Relaxed structures from a DFT study of interstitial Fe in ScAl7N8 (Cm)

They can include metastable forms and reference structures, such as a clean host or a free molecule. Learned potentials proposed many of the starting structures, and made any amorphous part.

A periodic cell (Al28FeN32Sc4, charge +3, atomic moments summing to 1 μB), relaxed in r2SCAN:
65
Lattice="-5.0116 6.3218 5.4805 5.0116 6.3218 -5.4805 -5.0257 6.3218 -5.484" pbc="T T T"
Sc -0.005 12.613 -10.93
Al 0.095 11.112 -8.165
N -0.703 9.479 -7.482
N -0.526 12.642 -7.296
Al -2.425 12.658 -7.29
Al -2.706 9.479 -7.089
N -2.946 6.321 -5.463
Al -0.01 6.358 -5.458
N 1.942 6.424 -5.513
Sc -0.009 9.479 -5.494
N 2.069 9.479 -5.491
N -2.946 12.636 -5.463
Al -0.01 12.599 -5.458
Al -4.898 15.801 -5.529
N -2.999 15.8 -5.467
Al -5.032 9.479 -5.392
Sc -5.017 12.666 -5.45
N -3.086 9.479 -5.328
N -0.594 7.834 -4.481
Al -2.473 7.877 -4.472
Al 2.556 7.946 -4.527
N -5.599 7.96 -4.476
N -5.599 10.998 -4.477
Al -2.473 11.08 -4.472
N -0.594 11.124 -4.481
Al -2.421 14.208 -4.542
N -5.684 14.388 -4.441
N -5.684 17.213 -4.441
N -3.045 4.714 -2.738
Al 0.033 4.748 -2.718
N 2.005 4.696 -2.744
Al -4.97 7.919 -2.713
N -3.059 7.906 -2.66
Al 0.055 7.881 -2.733
N 1.955 7.877 -2.722
Al -4.971 11.038 -2.714
N -3.059 11.052 -2.66
Al 0.055 11.076 -2.733
Al -4.917 14.167 -2.684
N -3.046 14.243 -2.738
N -0.578 6.31 -1.908
Al -7.502 9.479 -1.856
N -5.624 9.479 -1.931
N -0.578 12.648 -1.908
Al -2.398 3.157 -1.818
N -0.464 3.156 -1.797
Al -2.472 6.296 -1.85
Al -2.391 9.479 -1.809
N -0.493 9.479 -1.813
Al -7.436 12.621 -1.809
N -5.537 12.638 -1.815
Al -2.472 12.662 -1.85
N -3.069 6.212 -0.033
Sc -5.019 9.479 -0.003
N -2.889 9.479 0.113
Al -2.63 7.713 0.853
Al -7.433 11.071 0.938
Al -2.63 11.244 0.853
Al -2.456 4.69 0.954
N -5.542 7.794 0.992
N -5.542 11.164 0.993
Fe -1.703 9.479 1.848
N -3.006 7.94 2.737
N -3.057 4.759 2.758
Al -4.978 7.887 2.762

A periodic cell (Al28FeN32Sc4, charge +3, atomic moments summing to 2.8 μB), relaxed in r2SCAN:
65
Lattice="-5.0116 6.3218 5.4805 5.0116 6.3218 -5.4805 -5.0257 6.3218 -5.484" pbc="T T T"
Al 0.108 11.121 -8.184
N -0.703 9.466 -7.532
Al -2.439 12.647 -7.291
N -0.536 12.63 -7.306
Al -2.763 9.471 -7.135
Al -4.871 15.788 -5.568
Sc -5.01 6.315 -5.479
N -2.94 6.311 -5.465
Al -0.022 6.346 -5.466
N 1.928 6.409 -5.514
Sc -0.032 9.464 -5.524
N 2.045 9.465 -5.496
Sc -5.012 12.621 -5.477
N -2.941 12.622 -5.463
Al -0.026 12.584 -5.467
N -2.993 15.788 -5.472
Al -5.039 9.467 -5.398
N -3.086 9.467 -5.352
N -0.599 7.827 -4.493
Al -2.476 7.869 -4.479
Al 2.539 7.935 -4.531
N -5.616 7.959 -4.479
N -5.617 10.974 -4.478
Al -2.476 11.063 -4.478
N -0.6 11.103 -4.494
Al -2.428 14.192 -4.546
N -5.649 14.319 -4.477
N -5.647 17.259 -4.474
Fe -6.621 15.79 -3.713
N -3.041 4.703 -2.74
Al 0.008 4.748 -2.723
N 1.949 4.721 -2.723
Al -4.982 7.91 -2.719
N -3.073 7.901 -2.667
Al 0.047 7.87 -2.745
N 1.947 7.869 -2.723
Al -4.983 11.024 -2.719
N -3.072 11.03 -2.665
Al 0.048 11.063 -2.746
Al -4.904 14.133 -2.706
N -3.041 14.228 -2.739
Al -2.485 6.293 -1.851
N -0.604 6.31 -1.925
Al -7.5 9.467 -1.864
N -5.625 9.467 -1.926
Al -2.483 12.639 -1.85
N -0.602 12.624 -1.926
Al -2.408 3.143 -1.817
N -0.476 3.145 -1.801
Al -2.391 9.465 -1.815
N -0.498 9.468 -1.829
Al -7.449 12.611 -1.813
N -5.546 12.625 -1.825
N -3.088 6.196 -0.037
Sc -5.005 9.467 -0.006
N -2.859 9.464 0.131
Al -2.473 4.674 0.95
Al -2.656 7.681 0.876
Al -7.439 11.063 0.933
Al -2.65 11.246 0.884
N -5.548 7.786 0.98
N -5.549 11.147 0.981
N -3.064 4.744 2.757
Al -5.003 7.865 2.756
N -3.057 7.899 2.752

A periodic cell (Al28FeN32Sc4, charge +1, atomic moments summing to 2.9 μB), relaxed in r2SCAN:
65
Lattice="-5.0116 6.3218 5.4805 5.0116 6.3218 -5.4805 -5.0257 6.3218 -5.484" pbc="T T T"
Al -0.046 11.083 -8.158
N -0.617 9.455 -7.41
Al -2.509 9.455 -7.301
Al -2.444 12.648 -7.296
N -0.534 12.653 -7.289
Al 0.064 6.331 -5.46
N 1.982 6.333 -5.486
Al -4.983 9.455 -5.461
N -3.032 9.455 -5.462
Sc 0.018 9.455 -5.468
N 2.085 9.456 -5.491
N -2.918 12.625 -5.486
Sc -5.001 12.666 -5.471
N -2.496 15.777 -5.465
Sc -4.998 18.885 -5.47
Al -2.458 7.859 -4.565
Al -2.458 11.051 -4.566
Al -2.284 14.11 -4.565
N -0.583 7.789 -4.501
N -5.592 7.944 -4.53
Al 2.568 7.9 -4.546
N -5.592 10.965 -4.531
N -0.582 11.121 -4.5
N -5.718 14.276 -4.449
N -5.716 17.277 -4.445
Fe -4.043 15.783 -4.147
N -3.082 4.693 -2.767
Al -4.979 7.878 -2.778
N -3.092 7.851 -2.771
Al -4.98 11.034 -2.778
N -3.093 11.064 -2.772
N -3.081 14.215 -2.767
Al 0.06 4.744 -2.679
N 1.95 4.74 -2.669
Al 0.026 7.867 -2.742
N 1.944 7.88 -2.725
Al 0.026 11.043 -2.74
Al -5.055 14.152 -2.683
N -5.552 9.456 -2.014
Al -2.57 9.458 -1.971
Al -2.5 6.293 -1.856
N -0.621 6.311 -1.918
Al -7.447 9.456 -1.86
N -0.64 9.454 -1.905
Al -2.498 12.616 -1.85
N -0.62 12.6 -1.917
Al -2.415 3.131 -1.82
N -0.513 3.133 -1.827
Al -7.454 12.584 -1.818
N -5.542 12.582 -1.81
Al -0.866 9.456 -0.07
Al -4.949 6.257 0.021
N -3.032 6.254 -0.011
Sc -5.114 9.456 -0.023
N -2.859 9.452 -0.032
N -7.927 12.609 -0.008
Al -2.442 4.69 0.933
Al -7.296 11.125 0.915
N -5.433 7.731 1.022
Al -2.597 7.802 0.992
Al -2.596 11.103 0.991
N -5.434 11.179 1.022
N -3.068 4.709 2.754
Al -4.951 7.845 2.801
N -3.061 7.849 2.813

A periodic cell (Al28FeN32Sc4, charge +1, atomic moments summing to 1 μB), relaxed in r2SCAN:
65
Lattice="-5.0116 6.3218 5.4805 5.0116 6.3218 -5.4805 -5.0257 6.3218 -5.484" pbc="T T T"
Al -0.051 11.089 -8.128
N -0.634 9.456 -7.387
Al -2.518 9.455 -7.291
Al -2.448 12.652 -7.298
N -0.536 12.662 -7.282
Al 0.064 6.314 -5.452
Al -4.986 9.456 -5.46
N -3.04 9.456 -5.455
Sc 0.017 9.455 -5.459
N 2.089 9.455 -5.498
N -2.924 12.629 -5.489
Sc -4.999 12.669 -5.471
N -2.52 15.777 -5.481
Sc -4.998 18.885 -5.471
Al -2.458 7.853 -4.569
Al 2.572 7.897 -4.55
Al -2.46 11.058 -4.568
Al -2.317 14.142 -4.576
N -0.582 7.78 -4.507
N -5.591 7.942 -4.53
N -5.591 10.969 -4.53
N -0.583 11.13 -4.507
N -5.673 14.301 -4.435
N -5.673 17.252 -4.436
Fe -4.154 15.778 -4.029
N -3.097 4.673 -2.782
N -3.089 7.848 -2.772
Al -4.976 7.881 -2.778
Al 0.03 7.858 -2.752
Al -4.976 11.03 -2.778
N -3.089 11.063 -2.771
Al 0.03 11.052 -2.753
N -3.097 14.238 -2.782
Al 0.06 4.742 -2.688
N 1.956 4.739 -2.676
N 1.944 7.877 -2.735
Al -5.063 14.143 -2.647
N -5.554 9.456 -2.019
Al -2.556 9.455 -1.966
Al -2.498 6.289 -1.864
N -0.62 6.307 -1.922
Al -7.455 9.455 -1.862
N -0.625 9.455 -1.928
Al -2.498 12.623 -1.864
N -0.62 12.604 -1.921
Al -2.412 3.134 -1.825
N -0.51 3.133 -1.828
Al -7.459 12.58 -1.817
N -5.547 12.57 -1.801
Al -0.792 9.454 -0.096
Al -4.949 6.274 0.028
N -3.018 6.267 -0.01
Sc -5.117 9.455 -0.025
N -2.831 9.456 -0.037
N -7.935 12.603 -0.008
N -3.017 12.644 -0.01
Al -2.44 4.692 0.929
Al -7.327 11.09 0.905
N -5.455 7.741 1.021
Al -2.567 7.826 0.987
Al -2.567 11.085 0.987
N -5.454 11.169 1.022
N -3.067 4.712 2.744
Al -4.951 7.847 2.792
N -3.055 7.849 2.804

A periodic cell (Al28FeN32Sc4, atomic moments summing to 2 μB), relaxed in r2SCAN:
65
Lattice="-5.0116 6.3218 5.4805 5.0116 6.3218 -5.4805 -5.0257 6.3218 -5.484" pbc="T T T"
Al 0.046 11.075 -8.287
N -0.453 9.455 -7.551
Al -2.281 9.454 -7.534
Al 2.416 9.458 -7.381
Al -2.44 12.603 -7.293
N -0.536 12.602 -7.291
Al -2.542 15.778 -7.282
Fe -4.159 9.479 -6.29
N -2.909 6.319 -5.47
Sc -5.001 6.466 -5.471
N -2.453 9.459 -5.518
Sc -0.159 9.457 -5.504
N 2.075 9.454 -5.45
Sc -4.997 12.443 -5.472
N -2.906 12.6 -5.467
Al -4.996 15.778 -5.468
N -3.052 15.781 -5.444
N -5.573 14.227 -4.574
N -5.574 17.327 -4.571
Al -2.374 7.851 -4.536
Al -2.372 11.067 -4.534
Al -2.479 14.186 -4.548
N -0.467 7.743 -4.442
Al 2.264 7.754 -4.435
N -0.465 11.17 -4.439
N -5.922 7.859 -4.305
N -5.918 11.048 -4.308
N -3.091 4.738 -2.754
N 1.992 4.744 -2.799
N -3.11 7.892 -2.768
N -3.11 11.023 -2.767
Al -4.965 14.158 -2.81
N -3.091 14.178 -2.754
Al 0.033 4.758 -2.732
Al -5.035 7.89 -2.696
Al -5.035 11.025 -2.698
N 1.857 7.849 -2.603
Al -0.012 7.856 -2.646
Al -0.012 11.059 -2.643
N -0.681 3.137 -1.857
Al -2.535 6.301 -1.85
N -0.661 6.284 -1.902
N -5.659 9.458 -1.893
Al -2.479 9.458 -1.851
N -0.66 12.634 -1.901
N -0.582 9.456 -1.815
Al -7.454 12.633 -1.816
N -5.55 12.633 -1.81
Al -2.535 12.615 -1.849
Al -5.018 6.332 0.02
N -3.108 6.34 -0.029
Sc -5.007 9.457 0.031
N -2.934 9.456 -0.02
Al -5.02 12.58 0.019
N -3.11 12.57 -0.029
Al -0.991 3.13 0.302
Al -2.428 7.868 0.868
Al -2.429 11.042 0.869
Al -7.492 11.055 0.932
Al -2.743 4.834 1.045
N -5.615 7.797 1.003
N -5.617 11.117 1.003
N -3.019 7.845 2.678
Al -4.977 7.84 2.751
N -3.155 4.74 2.876

A periodic cell (Al28FeN32Sc4, charge -2, atomic moments summing to 1.5 μB), relaxed in r2SCAN:
65
Lattice="-5.0116 6.3218 5.4805 5.0116 6.3218 -5.4805 -5.0257 6.3218 -5.484" pbc="T T T"
Al 0.026 11.074 -8.314
N -0.485 9.456 -7.596
Al -2.34 9.448 -7.532
Al 2.415 9.458 -7.364
Al -2.437 12.603 -7.3
N -0.533 12.604 -7.286
Al -2.544 15.778 -7.271
Fe -4.158 9.49 -6.24
N -2.38 9.455 -5.555
Sc -4.957 6.584 -5.505
Sc -0.214 9.457 -5.527
Sc -4.955 12.322 -5.508
N -2.842 12.637 -5.466
Al -4.986 15.777 -5.469
N 2.065 9.456 -5.445
Al -0.03 12.668 -5.441
N -3.039 15.779 -5.434
Al -2.399 7.861 -4.572
Al -2.404 11.053 -4.573
N -5.539 14.204 -4.612
N -5.541 17.351 -4.612
Al -2.456 14.195 -4.526
N -0.462 7.736 -4.434
Al 2.223 7.771 -4.438
N -0.464 11.178 -4.434
N -5.985 7.848 -4.267
N -5.987 11.064 -4.264
N -3.112 4.735 -2.754
N 2.04 4.77 -2.848
N -3.123 7.894 -2.781
N -3.121 11.022 -2.778
Al -4.985 14.161 -2.834
N -3.111 14.181 -2.752
Al -5.049 7.892 -2.698
Al -5.048 11.02 -2.698
Al 0.075 4.729 -2.647
Al -0.03 7.85 -2.64
N 1.834 7.858 -2.587
Al -0.031 11.067 -2.64
N -0.722 3.138 -1.863
Al -2.551 6.294 -1.856
N -0.691 6.292 -1.907
N -5.657 9.456 -1.866
Al -2.482 9.457 -1.869
Al -2.549 12.622 -1.855
N -0.688 12.628 -1.905
N -0.592 9.458 -1.82
Al -7.448 12.628 -1.821
N -5.544 12.63 -1.805
N -3.133 6.338 -0.043
N -2.908 9.455 -0.034
N -7.858 12.604 0.014
Al -5.039 12.568 0.037
N -3.131 12.574 -0.041
Sc -4.98 9.457 0.065
Al -0.933 3.134 0.316
Al -2.387 7.847 0.837
Al -2.39 11.061 0.84
Al -2.79 4.82 1.042
Al -7.47 11.042 0.952
N -5.592 11.101 1.048
N -5.589 7.816 1.051
N -2.968 7.812 2.628
Al -4.93 7.872 2.84
N -3.179 4.732 2.894

A periodic cell (Al28FeN32Sc4, charge -2), relaxed in r2SCAN:
65
Lattice="-5.0116 6.3218 5.4805 5.0116 6.3218 -5.4805 -5.0257 6.3218 -5.484" pbc="T T T"
Al 0.024 11.054 -8.296
N -0.488 9.436 -7.592
Al -2.342 9.412 -7.51
Al 2.436 9.457 -7.362
Al -2.428 12.611 -7.307
N -0.524 12.597 -7.297
Al -2.545 15.777 -7.276
Fe -4.102 9.874 -6.254
N -2.906 6.319 -5.465
Sc -4.999 6.477 -5.461
N -2.38 9.444 -5.545
N 2.073 9.442 -5.454
Sc -0.211 9.465 -5.522
Sc -4.902 12.245 -5.535
N -2.808 12.673 -5.481
Al -5 15.741 -5.468
Al -0.047 12.66 -5.442
N -3.05 15.797 -5.437
Al -2.443 11.056 -4.575
N -5.553 14.175 -4.601
N -5.562 17.316 -4.598
Al -2.388 7.874 -4.547
Al -2.461 14.212 -4.537
N -0.464 7.74 -4.442
Al 2.244 7.777 -4.449
N -0.494 11.181 -4.43
N -5.956 7.815 -4.292
N -5.968 11.015 -4.27
N -3.114 4.735 -2.752
N 2.032 4.764 -2.82
N -3.126 7.9 -2.771
Al -4.976 14.144 -2.836
N -3.099 14.182 -2.754
Al 0.029 4.745 -2.654
Al -5.044 7.887 -2.704
Al -5.04 11.01 -2.708
N -3.109 11.031 -2.748
Al -0.03 11.075 -2.65
Al -0.029 7.853 -2.643
N 1.841 7.863 -2.606
N -0.702 3.123 -1.874
N -0.711 6.317 -1.92
N -5.659 9.444 -1.872
Al -2.478 9.459 -1.857
N -0.66 12.654 -1.889
Al -2.557 6.301 -1.841
N -0.588 9.466 -1.821
Al -7.455 12.612 -1.82
N -5.554 12.62 -1.801
Al -2.536 12.627 -1.849
N -3.146 6.325 -0.028
N -2.915 9.439 -0.019
Al -5.023 12.577 0.029
N -3.117 12.565 -0.033
Sc -4.986 9.469 0.053
Al -0.855 3.086 0.272
Al -2.399 7.824 0.863
Al -2.417 11.038 0.868
Al -7.481 11.06 0.949
Al -2.755 4.793 1.03
N -5.594 7.828 1.029
N -5.605 11.12 1.03
N -3.018 7.805 2.672
Al -4.964 7.891 2.793
N -3.177 4.727 2.884

A periodic cell (Al28FeN32Sc4, charge -2, atomic moments summing to 2.9 μB), relaxed in r2SCAN:
65
Lattice="-5.0116 6.3218 5.4805 5.0116 6.3218 -5.4805 -5.0257 6.3218 -5.484" pbc="T T T"
Al 0.035 11.077 -8.316
Al -2.335 9.458 -7.554
N -0.478 9.458 -7.606
Al 2.426 9.457 -7.347
Al -2.422 12.622 -7.316
N -0.522 12.611 -7.298
Al -2.546 15.779 -7.279
Fe -4.168 9.458 -6.178
N -2.344 9.456 -5.59
Sc -4.945 6.589 -5.484
Sc -0.207 9.457 -5.535
Sc -4.944 12.325 -5.484
N -2.821 12.644 -5.479
Al -0.047 12.677 -5.451
Al -4.975 15.779 -5.473
N 2.04 9.457 -5.434
N -3.027 15.779 -5.436
Al -2.422 7.865 -4.587
Al -2.422 11.048 -4.587
N -5.53 14.203 -4.616
N -5.53 17.355 -4.616
Al -2.45 14.199 -4.529
N -0.462 7.735 -4.432
Al 2.164 7.749 -4.437
N -0.462 11.178 -4.433
N -6.052 7.805 -4.257
N -6.051 11.109 -4.257
N 2.053 4.79 -2.861
N -3.1 4.727 -2.752
N -3.1 7.886 -2.774
N -3.101 11.029 -2.774
Al -4.977 14.159 -2.835
N -3.101 14.188 -2.752
Al 0.096 4.715 -2.652
Al -5.034 7.897 -2.729
Al -5.035 11.017 -2.728
Al -0.042 7.844 -2.629
N 1.817 7.863 -2.579
Al -0.043 11.071 -2.629
Al -2.539 6.286 -1.851
N -0.671 6.267 -1.892
N -5.652 9.456 -1.891
Al -2.476 9.457 -1.866
Al -2.539 12.629 -1.852
N -0.671 12.648 -1.892
N -0.71 3.135 -1.813
N -0.592 9.457 -1.813
Al -7.435 12.614 -1.836
N -5.535 12.624 -1.817
N -3.153 6.351 -0.055
N -3.153 12.563 -0.056
Sc -4.974 9.457 0.046
N -2.901 9.457 -0.031
N -7.833 12.592 0.001
Al -5.059 12.559 0.03
Al -1.001 3.135 0.42
Al -2.384 7.841 0.828
Al -2.384 11.073 0.828
Al -2.847 4.843 1.043
Al -7.462 11.037 0.951
N -5.584 7.828 1.055
N -5.585 11.086 1.055
N -2.957 7.804 2.62
Al -4.915 7.877 2.829
N -3.195 4.729 2.901

A periodic cell (Al28FeN32Sc4, charge -1, atomic moments summing to 1.2 μB), relaxed in r2SCAN:
65
Lattice="-5.0116 6.3218 5.4805 5.0116 6.3218 -5.4805 -5.0257 6.3218 -5.484" pbc="T T T"
Al 0.042 11.074 -8.302
N -0.458 9.455 -7.583
Al -2.295 9.45 -7.527
Al 2.435 9.457 -7.375
Al -2.443 12.609 -7.297
N -0.539 12.596 -7.287
Al -2.545 15.778 -7.276
Fe -4.118 9.496 -6.295
N -2.897 6.315 -5.469
Sc -4.991 6.53 -5.478
N -2.386 9.456 -5.537
Sc -0.179 9.457 -5.513
N 2.095 9.456 -5.455
Sc -4.987 12.371 -5.485
N -2.892 12.602 -5.468
Al -0.015 12.651 -5.455
Al -5.002 15.776 -5.465
N -3.056 15.78 -5.439
N -5.566 14.208 -4.59
N -5.568 17.344 -4.589
Al -2.385 7.865 -4.541
Al -2.388 11.05 -4.541
Al -2.48 14.182 -4.546
N -0.464 7.74 -4.435
Al 2.255 7.778 -4.439
N -0.466 11.174 -4.434
N -5.951 7.855 -4.276
N -5.954 11.057 -4.273
N -3.096 4.738 -2.756
N 1.991 4.755 -2.8
N -3.115 7.894 -2.763
N -3.113 11.022 -2.761
Al -4.968 14.158 -2.823
N -3.095 14.177 -2.755
Al 0.025 4.745 -2.72
Al -5.042 7.889 -2.692
Al -5.041 11.023 -2.692
Al -0.022 7.852 -2.64
N 1.843 7.858 -2.597
Al -0.022 11.065 -2.64
N -0.679 3.135 -1.904
N -0.675 6.283 -1.904
N -5.659 9.456 -1.877
N -0.67 12.639 -1.901
Al -2.543 6.297 -1.848
Al -2.482 9.458 -1.847
N -0.59 9.459 -1.815
Al -7.454 12.623 -1.817
N -5.55 12.637 -1.805
Al -2.54 12.619 -1.846
N -3.12 6.336 -0.03
Sc -4.999 9.458 0.044
N -2.927 9.455 -0.012
Al -5.025 12.585 0.024
N -3.118 12.575 -0.028
Al -0.885 3.135 0.296
Al -2.42 7.855 0.87
Al -7.493 11.055 0.934
Al -2.423 11.054 0.872
Al -2.757 4.812 1.041
N -5.615 7.798 1.001
N -5.617 11.118 1.001
N -3.018 7.83 2.678
Al -4.98 7.856 2.76
N -3.169 4.732 2.884

A periodic cell (Al28FeN32Sc4, charge -1, atomic moments summing to 2.4 μB), relaxed in r2SCAN:
65
Lattice="-5.0116 6.3218 5.4805 5.0116 6.3218 -5.4805 -5.0257 6.3218 -5.484" pbc="T T T"
Al 0.035 11.078 -8.306
N -0.464 9.456 -7.573
Al -2.301 9.444 -7.544
Al 2.402 9.459 -7.376
Al -2.437 12.6 -7.296
N -0.533 12.605 -7.289
Al -2.541 15.778 -7.275
Fe -4.175 9.487 -6.254
Sc -4.97 6.532 -5.499
N -2.419 9.449 -5.543
Sc -0.191 9.456 -5.52
Sc -4.966 12.375 -5.497
N -2.853 12.63 -5.466
Al -4.986 15.778 -5.47
N 2.05 9.456 -5.448
N -3.039 15.779 -5.438
Al -2.376 7.844 -4.559
Al -2.387 11.065 -4.566
N -5.549 14.217 -4.597
N -5.552 17.339 -4.596
Al -2.458 14.195 -4.531
N -0.457 7.739 -4.437
Al 2.236 7.756 -4.437
N -0.462 11.173 -4.439
N -5.952 7.866 -4.294
N -5.963 11.053 -4.288
N -3.105 4.737 -2.755
N 2.026 4.75 -2.831
N -3.121 7.894 -2.786
N -3.122 11.02 -2.786
Al -4.976 14.156 -2.827
N -3.105 14.179 -2.752
Al 0.061 4.75 -2.664
Al -5.047 7.892 -2.698
Al -5.048 11.021 -2.698
Al -0.021 7.855 -2.64
N 1.847 7.852 -2.596
Al -0.025 11.062 -2.642
Al -2.548 6.299 -1.856
N -0.684 6.296 -1.905
N -5.656 9.456 -1.873
Al -2.481 9.458 -1.869
Al -2.547 12.616 -1.857
N -0.684 12.622 -1.905
N -0.72 3.144 -1.834
N -0.587 9.458 -1.82
Al -7.448 12.632 -1.817
N -5.544 12.629 -1.806
Al -5.037 6.35 0.035
N -3.126 6.343 -0.04
N -2.916 9.455 -0.036
N -7.872 12.612 0.015
Al -5.031 12.565 0.033
N -3.121 12.569 -0.037
Sc -4.987 9.457 0.06
Al -1.021 3.138 0.31
Al -2.399 7.858 0.842
Al -2.402 11.049 0.847
Al -7.473 11.043 0.946
Al -2.781 4.837 1.045
N -5.596 11.104 1.046
N -5.591 7.814 1.053
N -2.976 7.828 2.641
Al -4.939 7.853 2.829
N -3.17 4.737 2.887

A periodic cell (Al56FeN64Sc8, charge +2), relaxed in r2SCAN:
129
Lattice="-10.0372 -6.3218 -0.0035 10.0372 -6.3218 0.0035 0.0141 -6.3218 10.9645" pbc="T T T"
N -2.955 -9.483 -0.001
Al 0.038 -9.483 0.021
N 1.995 -9.483 0.02
Al -5.059 -6.361 0.004
N -7.986 -6.33 0.005
Sc -0.017 -6.295 0.016
N 2.05 -6.314 0.009
Al 4.978 -6.284 0.007
N 1.958 -3.161 0.02
Sc -0.017 -0.028 0.016
N -2.936 -3.161 0.062
Al 7.413 -7.727 0.841
Al -2.625 -4.917 0.838
Al 2.545 -11.08 0.947
Al -2.465 -11.013 0.947
Al -2.465 -7.953 0.947
Al 2.545 -7.886 0.947
N -0.578 -10.983 0.983
N -0.578 -7.983 0.982
Al -7.492 -7.896 0.95
N -5.627 -7.827 0.997
N 4.448 -7.798 0.982
N -5.589 -4.846 0.979
N 4.411 -4.817 1
Al 2.545 -4.749 0.953
N -0.677 -4.603 1.021
N -0.677 -1.719 1.021
Fe -1.77 -3.161 1.842
Al -4.989 -11.078 2.748
Al 0.04 -11.034 2.749
Al -4.989 -7.887 2.749
Al 0.04 -7.933 2.749
Al 5.03 -7.888 2.747
N 6.993 -7.93 2.734
Al -5.006 -4.756 2.744
N -3.043 -4.714 2.731
Al 0.054 -14.19 2.789
N -3.079 -11.083 2.752
N 1.949 -11.048 2.759
N -8.108 -7.917 2.761
N -3.078 -7.883 2.753
N 1.949 -7.919 2.758
Al 0.054 -4.776 2.789
N 1.929 -4.728 2.765
N -0.629 -9.483 3.544
N -5.632 -6.316 3.541
N 4.405 -6.327 3.545
N -0.709 -3.161 3.515
Al -2.513 -9.483 3.648
Al -2.427 -12.628 3.67
N -0.521 -12.63 3.671
Al 2.516 -12.636 3.652
Al -7.448 -9.483 3.666
N -5.54 -9.483 3.664
Al 2.579 -9.483 3.667
N 4.521 -9.483 3.676
Al -2.427 -6.338 3.67
N -0.521 -6.336 3.671
Al 2.516 -6.33 3.652
Al 7.371 -9.483 3.861
N -2.956 -12.653 5.481
Al 0.036 -12.644 5.527
N 1.983 -12.648 5.499
Sc 5.004 -12.646 5.493
N -7.987 -9.483 5.476
Al -4.986 -9.483 5.514
N -3.033 -9.483 5.501
Sc -0.012 -9.482 5.487
N 2.066 -9.483 5.484
Sc 10.024 -9.483 5.469
N -2.956 -6.313 5.481
Al 0.036 -6.322 5.527
N 1.983 -6.318 5.5
Sc 5.004 -6.32 5.493
Al 4.983 -9.483 5.564
N 6.939 -9.482 5.615
Al 2.547 -14.241 6.433
Al -2.474 -11.076 6.431
Al 2.534 -11.055 6.437
Al -7.49 -11.046 6.429
Al -2.474 -7.889 6.431
Al 2.534 -7.91 6.437
Al -2.474 -14.195 6.463
N -0.588 -14.144 6.473
N -0.592 -11.161 6.477
Al 7.564 -11.092 6.467
N -5.605 -10.966 6.471
N 4.41 -10.983 6.488
N -5.606 -7.999 6.471
N 4.411 -7.982 6.487
N -0.592 -7.804 6.478
N -0.588 -4.821 6.473
N -3.092 -14.244 8.245
Al 0.031 -14.213 8.24
N 1.934 -14.212 8.241
Al -10.006 -11.074 8.236
N -8.103 -11.076 8.238
Al 0.025 -11.091 8.23
N 1.923 -11.077 8.246
Al -4.999 -11.048 8.23
Al 5.035 -11.044 8.239
N 6.945 -11.043 8.248
Al -4.999 -7.917 8.23
Al 0.025 -7.875 8.23
N 1.923 -7.889 8.246
Al 5.035 -7.922 8.239
N -3.084 -11.05 8.255
N -3.084 -7.915 8.255
N -5.643 -9.483 9.029
N 4.383 -9.483 9.039
Al -2.437 -15.805 9.142
Al 2.507 -15.805 9.12
Al -2.518 -12.667 9.098
Al -7.473 -12.644 9.131
N -5.562 -12.646 9.136
N -0.631 -12.649 9.052
Al 2.564 -12.644 9.134
N 4.475 -12.641 9.139
Al 7.519 -12.621 9.101
Al -2.43 -9.483 9.133
N -0.528 -9.483 9.142
Al 2.505 -9.483 9.116
N -0.631 -6.317 9.052
N -0.522 -15.805 9.151
N -3.09 -12.747 10.929
N 6.947 -12.542 10.933
Al 0.07 -9.483 10.933
Sc 4.996 -15.805 10.958
Sc 5.026 -9.483 10.964
